Pt8AgPd3Ge4 (Cm)

Pt8AgPd3Ge4 was modelled from Pt2PdGe (C2/m; itself a constructed crystal) by replacing 25% of the Pd by Ag in an ordered pattern.

Method
r2SCAN: meta-GGA DFT, gave the structure
HSE06: hybrid DFT, relaxed for itself
PBEsol: plane-wave DFT, relaxed for itself

Computing times, on virtual CPUs of a shared AMD EPYC server
Method | k-points | One run
r2SCAN | 6×6×4 | 2.7 min on 2 CPUs
PBEsol | 6×6×4 | 2.4 min on 1 CPU
r2SCAN+D3(BJ) | 6×6×4 | 68 s on 2 CPUs
HISS+SOC | 6×6×4 | 13 min on 16 CPUs
HSE06 | 6×6×4 | 1.9 min on 12 CPUs
One run is the wall time to compute the 16-atom cell from scratch, at fixed geometry with those k-points, plus any analysis of its bands, orbitals and charges, which differs between methods.

HSE06 tends to make a metal's bands too wide and its moments too large, so a GGA is often nearer to measurement. The density of states is a broadened average over interpolated bands, and can be 20% or more from the value at the Fermi level itself.

Structure
The crystal is monoclinic (Cm). Its primitive cell in POSCAR format:
Pt8AgPd3Ge4
1.0
-0.0883 -3.9547 -3.9974
-0.0883 3.9547 -3.9974
7.8058 0 0.0359
Ge Ag Pd Pt
4 1 3 8
Direct
0.7672 0.7672 0.042
0.2548 0.2548 0.5187
0.7426 0.7426 0.4721
0.2348 0.2348 0.9856
0.5407 0.5407 0.8021
0.0218 0.0218 0.3098
0.9645 0.9645 0.6917
0.4769 0.4769 0.1847
0.3037 0.6974 0.4983
0.7968 0.199 0.997
0.6974 0.3037 0.4983
0.199 0.7968 0.997
0.9869 0.511 0.2513
0.471 0.0308 0.7501
0.511 0.9869 0.2513
0.0308 0.471 0.7501

Properties
Method | Formation energy (eV/atom) | Volume per atom (Å³) | Density of states within 0.4 eV of E_F (states/eV per atom)
r2SCAN | −0.318 | 15.42 | 0.32
HSE06 | −0.454 | 15.27 | 0.24
PBEsol | −0.348 | 15.04 | 0.34

It has no band gap in r2SCAN, and the states at the Fermi level are mainly Pt d and Ge p. It has none in HISS+SOC or HSE06 either.

Stability
At 0 K, the machine-learned potential PET-OMAD-S finds no imaginary vibration in a supercell of 64 atoms.